Relaxed structures: P63/mmc Mg(0001) on Pm-3n Mo3Ga(100)

15 cells of Mg(0001) on 5 of Mo3Ga(100), with [25-70] along [012]; the film is strained by −0.7% and −4.4% in the plane and +1.2% along its normal. The learned potential PET-MAD placed the film on the substrate, for up to three pairs of terminations. DFT then relaxed up to 6 Å on each side of the interface, with the rest of the substrate held and the rest of the film rigid, and the same atoms of each slab alone.

The interface (Ga25Mg75Mo75), relaxed in r2SCAN+rVV10:
175
Lattice="4.9352 9.8703 0 -9.8703 4.9352 0 0 0 38.4" pbc="T T F"
Mo -0.024 2.463 7.318
Mo -4.959 7.398 7.318
Mo -0.024 7.398 7.318
Mo -4.959 12.334 7.318
Mo -0.024 12.334 7.318
Ga 0.001 -0.001 8.339
Ga -4.934 4.934 8.339
Ga 0.001 4.934 8.339
Ga -4.934 9.87 8.339
Ga 0.001 9.87 8.339
Mo -2.464 1.248 8.485
Mo -2.464 3.688 8.483
Mo -7.399 6.183 8.485
Mo -2.464 6.183 8.485
Mo 2.471 6.183 8.485
Mo -7.399 8.624 8.483
Mo -2.464 8.624 8.483
Mo 2.471 8.624 8.483
Mo -2.464 11.118 8.485
Mo -2.464 13.559 8.483
Mo -4.933 2.469 9.614
Mo 0.002 2.469 9.614
Mo -4.933 7.404 9.614
Mo 0.002 7.404 9.614
Mo -4.933 12.339 9.614
Ga -2.465 2.469 10.905
Mo -8.643 4.937 10.863
Mo -6.162 4.936 10.86
Mo -3.708 4.937 10.863
Mo -1.227 4.936 10.86
Mo 1.227 4.937 10.863
Ga -7.4 7.404 10.905
Ga -2.465 7.404 10.905
Ga 2.47 7.404 10.905
Mo -6.162 9.871 10.86
Mo -3.708 9.872 10.863
Mo -1.227 9.871 10.86
Mo 1.227 9.872 10.863
Mo 3.708 9.871 10.86
Ga -2.465 12.339 10.905
Mo -4.933 2.467 12.132
Mo 0.002 2.467 12.132
Mo -4.933 7.402 12.132
Mo 0.002 7.402 12.132
Mo -4.933 12.337 12.132
Ga 0 0 13.336
Mo -2.468 1.234 13.336
Mo -7.403 3.701 13.336
Mo -2.468 3.701 13.336
Ga -4.935 4.935 13.336
Ga 0 4.935 13.336
Mo -7.403 6.169 13.336
Mo -2.468 6.169 13.336
Mo 2.468 6.169 13.336
Mo -7.403 8.636 13.336
Mo -2.468 8.636 13.336
Mo 2.468 8.636 13.336
Ga -4.935 9.87 13.336
Ga 0 9.87 13.336
Mo -2.468 11.104 13.336
Mo -4.919 2.47 14.633
Mo -0.023 2.468 14.625
Mo -4.915 7.4 14.62
Mo -0.006 7.402 14.647
Mo -4.941 12.339 14.632
Ga -7.403 7.402 15.719
Ga -2.468 12.339 15.735
Ga -2.471 2.466 15.814
Mo -8.654 4.933 15.786
Mo -6.15 4.94 15.788
Mo -3.695 4.936 15.822
Mo -1.233 4.934 15.815
Mo 1.221 4.927 15.789
Ga -2.456 7.401 15.79
Ga 2.463 7.406 15.756
Mo -6.16 9.872 15.768
Mo -3.703 9.868 15.778
Mo -1.233 9.879 15.781
Mo 1.231 9.866 15.795
Mo 3.699 9.87 15.817
Mo -0.015 2.434 17.123
Mo -4.919 2.505 17.144
Mo -4.926 7.42 17.119
Mo -0.008 7.386 17.202
Mo -4.935 12.331 17.166
Mo -7.35 3.784 18.072
Mo -7.448 6.15 18.075
Mo 2.459 6.064 18.086
Mo -7.354 8.594 18.098
Mo -2.491 11.167 18.133
Ga 0.029 4.896 18.231
Mo -2.453 6.186 18.229
Mo 2.437 8.585 18.174
Mo -2.468 8.713 18.169
Ga -4.916 9.888 18.195
Ga -0.036 9.891 18.158
Mo 2.435 11.044 18.247
Mo -2.447 3.712 18.263
Ga -4.923 4.996 18.265
Ga -4.959 14.746 18.267
Mg 0.229 2.119 19.984
Mg -4.705 7.873 20.009
Mg -5.481 2.748 20.054
Mg -5.681 11.545 20.284
Mg 1.173 7.048 20.429
Mg -3.513 13.438 20.635
Mg 3.398 9.493 20.739
Mg 0.466 9.869 20.738
Mg -0.859 4.798 20.777
Mg -3.694 5.181 20.771
Mg -6.731 5.916 20.776
Mg -1.764 7.614 20.78
Mg -7.575 9.147 20.804
Mg -2.823 10.375 20.805
Mg -2.642 2.38 20.901
Mg -9.662 5.016 23.137
Mg -4.815 6.666 23.131
Mg -5.728 9.609 23.11
Mg -0.854 11.235 23.135
Mg -0.818 2.973 23.225
Mg 3.09 7.607 23.179
Mg 0.115 8.229 23.215
Mg -3.814 3.633 23.334
Mg -6.73 4.276 23.261
Mg 1.094 5.344 23.255
Mg -7.748 7.314 23.3
Mg -3.827 11.898 23.259
Mg -1.892 5.941 23.355
Mg -2.817 8.9 23.374
Mg 2.117 10.526 23.363
Mg 0.387 1.761 25.843
Mg -2.574 2.419 25.843
Mg -5.535 3.077 25.843
Mg -0.6 4.722 25.843
Mg -3.561 5.38 25.843
Mg -6.522 6.038 25.843
Mg 1.374 7.025 25.843
Mg -1.587 7.683 25.843
Mg -4.548 8.341 25.843
Mg -7.509 8.999 25.843
Mg 3.348 9.328 25.843
Mg 0.387 9.986 25.843
Mg -2.574 10.644 25.843
Mg -5.535 11.302 25.843
Mg -3.561 13.605 25.843
Mg -0.873 2.985 28.466
Mg -3.835 3.643 28.466
Mg -6.796 4.301 28.466
Mg -9.757 4.959 28.466
Mg 1.101 5.287 28.466
Mg -1.861 5.946 28.466
Mg -4.822 6.604 28.466
Mg -7.783 7.262 28.466
Mg 3.075 7.591 28.466
Mg 0.113 8.249 28.466
Mg -2.848 8.907 28.466
Mg -5.809 9.565 28.466
Mg 2.088 10.552 28.466
Mg -0.873 11.21 28.466
Mg -3.835 11.868 28.466
Mg 0.386 1.761 31.112
Mg -2.576 2.419 31.112
Mg -5.537 3.077 31.112
Mg -0.601 4.722 31.112
Mg -3.562 5.38 31.112
Mg -6.524 6.038 31.112
Mg 1.373 7.025 31.112
Mg -1.588 7.683 31.112
Mg -4.55 8.341 31.112
Mg -7.511 8.999 31.112
Mg 3.347 9.328 31.112
Mg 0.386 9.986 31.112
Mg -2.575 10.644 31.112
Mg -5.537 11.302 31.112
Mg -3.562 13.605 31.112

The strained slab of P63/mmc Mg(0001) alone (Mg75), relaxed in r2SCAN+rVV10:
75
Lattice="4.9352 9.8703 0 -9.8703 4.9352 0 0 0 24" pbc="T T F"
Mg 0.374 1.761 6.738
Mg -2.586 2.415 6.746
Mg -5.545 3.074 6.742
Mg -0.608 4.718 6.733
Mg -3.573 5.377 6.737
Mg -6.534 6.036 6.74
Mg 1.364 7.022 6.74
Mg -1.596 7.678 6.735
Mg -4.559 8.342 6.739
Mg -7.519 8.997 6.739
Mg 3.337 9.326 6.735
Mg 0.375 9.985 6.735
Mg -2.585 10.644 6.733
Mg -5.544 11.299 6.741
Mg -3.571 13.601 6.735
Mg -0.847 2.998 9.382
Mg -3.808 3.656 9.382
Mg -6.77 4.315 9.384
Mg -9.729 4.97 9.384
Mg 1.128 5.3 9.383
Mg -1.832 5.958 9.382
Mg -4.793 6.617 9.382
Mg -7.756 7.274 9.384
Mg 3.103 7.603 9.383
Mg 0.142 8.261 9.381
Mg -2.819 8.919 9.377
Mg -5.781 9.576 9.383
Mg 2.116 10.564 9.384
Mg -0.845 11.221 9.382
Mg -3.805 11.878 9.381
Mg 0.39 1.762 11.998
Mg -2.571 2.42 11.998
Mg -5.532 3.078 11.998
Mg -0.597 4.723 11.998
Mg -3.558 5.381 11.998
Mg -6.519 6.04 11.998
Mg 1.377 7.027 11.998
Mg -1.584 7.684 11.998
Mg -4.545 8.342 11.998
Mg -7.506 9.001 11.998
Mg 3.351 9.33 11.998
Mg 0.39 9.988 11.998
Mg -2.571 10.646 11.998
Mg -5.532 11.304 11.998
Mg -3.558 13.607 11.998
Mg -0.871 2.986 14.621
Mg -3.832 3.644 14.621
Mg -6.793 4.302 14.621
Mg -9.754 4.96 14.621
Mg 1.103 5.289 14.621
Mg -1.858 5.947 14.621
Mg -4.819 6.605 14.621
Mg -7.78 7.263 14.621
Mg 3.077 7.592 14.621
Mg 0.116 8.25 14.621
Mg -2.845 8.908 14.621
Mg -5.806 9.566 14.621
Mg 2.09 10.553 14.621
Mg -0.871 11.211 14.621
Mg -3.832 11.869 14.621
Mg 0.388 1.762 17.267
Mg -2.573 2.42 17.267
Mg -5.534 3.078 17.267
Mg -0.599 4.723 17.267
Mg -3.56 5.381 17.267
Mg -6.521 6.039 17.267
Mg 1.375 7.026 17.267
Mg -1.586 7.684 17.267
Mg -4.547 8.342 17.267
Mg -7.508 9 17.267
Mg 3.349 9.329 17.267
Mg 0.388 9.987 17.267
Mg -2.573 10.645 17.267
Mg -5.534 11.303 17.267
Mg -3.56 13.606 17.267

The interface (Ga25Mg75Mo75), relaxed in r2SCAN+rVV10:
175
Lattice="4.9352 9.8703 0 -9.8703 4.9352 0 0 0 38.4" pbc="T T F"
Ga -2.473 2.466 7.415
Ga -7.408 7.401 7.415
Ga -2.473 7.401 7.415
Ga 2.462 7.401 7.415
Ga -2.473 12.336 7.415
Mo -8.643 4.93 7.766
Mo -6.165 4.935 7.766
Mo -3.707 4.93 7.766
Mo -1.229 4.935 7.766
Mo 1.228 4.93 7.766
Mo -6.164 9.87 7.766
Mo -3.707 9.865 7.766
Mo -1.229 9.87 7.766
Mo 1.228 9.865 7.766
Mo 3.706 9.87 7.766
Mo -0.003 2.465 8.626
Mo -4.938 7.4 8.626
Mo -0.003 7.4 8.626
Mo -4.938 12.335 8.626
Mo -0.003 12.335 8.626
Mo -2.468 1.244 9.96
Mo -2.467 3.691 9.959
Mo -7.403 6.18 9.96
Mo -2.468 6.18 9.96
Mo 2.467 6.18 9.96
Mo -7.403 8.626 9.959
Mo -2.467 8.626 9.959
Mo 2.468 8.626 9.959
Mo -2.468 11.115 9.96
Mo -2.467 13.561 9.959
Ga 0.001 0 10.059
Ga -4.934 4.935 10.059
Ga 0.001 4.935 10.059
Ga -4.934 9.87 10.059
Ga 0.001 9.87 10.059
Mo -4.936 2.467 11.172
Mo 0 2.467 11.172
Mo -4.936 7.403 11.172
Mo -0.001 7.403 11.172
Mo -4.936 12.338 11.172
Ga -2.468 2.468 12.422
Mo -8.636 4.935 12.422
Mo -6.169 4.935 12.422
Mo -3.701 4.935 12.422
Mo -1.234 4.935 12.422
Mo 1.234 4.935 12.422
Ga -7.403 7.403 12.422
Ga -2.468 7.403 12.422
Ga 2.468 7.403 12.422
Mo -6.169 9.87 12.422
Mo -3.701 9.87 12.422
Mo -1.234 9.87 12.422
Mo 1.234 9.87 12.422
Mo 3.701 9.87 12.422
Ga -2.468 12.338 12.422
Mo -4.936 2.471 13.643
Mo 0.002 2.481 13.642
Mo -4.938 12.324 13.642
Mo -4.935 7.402 13.664
Mo -0.003 7.4 13.657
Ga 4.93 9.87 14.811
Mo -2.477 1.242 14.868
Mo -2.474 3.698 14.893
Ga -4.933 4.942 14.904
Ga -0.005 4.943 14.898
Mo -7.396 6.18 14.867
Mo -2.47 6.169 14.913
Mo 2.46 6.17 14.898
Mo -7.4 8.633 14.898
Mo -2.47 8.634 14.907
Mo 2.454 8.627 14.868
Ga -4.939 9.857 14.9
Ga -0.007 9.867 14.888
Mo -2.47 11.104 14.877
Mo -2.467 13.569 14.859
Mo 0.005 2.48 16.1
Mo -0.01 7.398 16.133
Mo -4.958 12.324 16.097
Mo -0.006 12.338 16.106
Mo -4.924 7.404 16.157
Mo -8.649 4.951 17.18
Mo 3.691 9.87 17.182
Mo -6.206 4.918 17.338
Mo 1.26 9.89 17.32
Ga -2.507 12.372 17.332
Ga -2.466 2.447 17.39
Mo -3.71 4.896 17.412
Mo -1.242 4.914 17.381
Mo 1.255 4.913 17.366
Ga -7.381 7.372 17.373
Ga -2.469 7.389 17.404
Ga 2.437 7.432 17.381
Mo -6.199 9.876 17.379
Mo -3.695 9.885 17.369
Mo -1.24 9.906 17.361
Mo 0.01 2.316 18.485
Mo -4.979 2.5 18.465
Mo -0.039 7.39 18.535
Mo -4.977 12.468 18.488
Mo -4.886 7.386 18.57
Mg -2.392 8.732 19.797
Mg -8.206 4.888 19.91
Mg -2.538 6.006 19.895
Mg 2.449 6.582 19.931
Mg -7.323 8.085 19.933
Mg 3.229 9.781 19.925
Mg -2.5 11.673 19.867
Mg -2.602 2.986 20.059
Mg -5.211 4.848 20.131
Mg 0.068 4.783 20.093
Mg -4.966 9.936 20.058
Mg 0.24 10.067 20.093
Mg 0.019 2.096 21.189
Mg -0.073 7.466 21.231
Mg -4.967 12.655 21.213
Mg -4.758 7.435 21.684
Mg -0.604 12.214 22.061
Mg -2.782 9.803 22.746
Mg -2.692 1.493 22.967
Mg -6.685 5.22 22.986
Mg -3.781 4.522 23.056
Mg -5.731 10.366 23.145
Mg -0.884 3.909 23.24
Mg -7.715 8.048 23.169
Mg 2.926 8.375 23.177
Mg 1.179 5.999 23.308
Mg -1.97 6.855 23.299
Mg 0.199 0.503 23.402
Mg 0.08 9.289 23.381
Mg -3.394 12.633 23.469
Mg 0.457 2.547 25.821
Mg -2.504 3.205 25.821
Mg -5.465 3.863 25.821
Mg -8.426 4.521 25.821
Mg -0.53 5.508 25.821
Mg -3.491 6.166 25.821
Mg -6.452 6.824 25.821
Mg 1.444 7.811 25.821
Mg -1.517 8.469 25.821
Mg -4.478 9.127 25.821
Mg -7.439 9.785 25.821
Mg 3.418 10.114 25.821
Mg 0.457 10.772 25.821
Mg -2.504 11.43 25.821
Mg -5.465 12.088 25.821
Mg 0.183 0.809 28.444
Mg -2.778 1.467 28.444
Mg -0.804 3.77 28.444
Mg -3.765 4.428 28.444
Mg -6.726 5.086 28.444
Mg 1.17 6.073 28.444
Mg -1.791 6.731 28.444
Mg -4.752 7.389 28.444
Mg -7.713 8.047 28.444
Mg 3.144 8.377 28.444
Mg 0.183 9.035 28.444
Mg -2.778 9.693 28.444
Mg -5.739 10.351 28.444
Mg -0.804 11.996 28.444
Mg -3.765 12.654 28.444
Mg 0.455 2.547 31.09
Mg -2.506 3.205 31.09
Mg -5.467 3.863 31.09
Mg -8.428 4.521 31.09
Mg -0.532 5.508 31.09
Mg -3.493 6.166 31.09
Mg -6.454 6.824 31.09
Mg 1.442 7.811 31.09
Mg -1.519 8.469 31.09
Mg -4.48 9.127 31.09
Mg -7.441 9.785 31.09
Mg 3.417 10.114 31.09
Mg 0.455 10.772 31.09
Mg -2.506 11.43 31.09
Mg -5.467 12.088 31.09
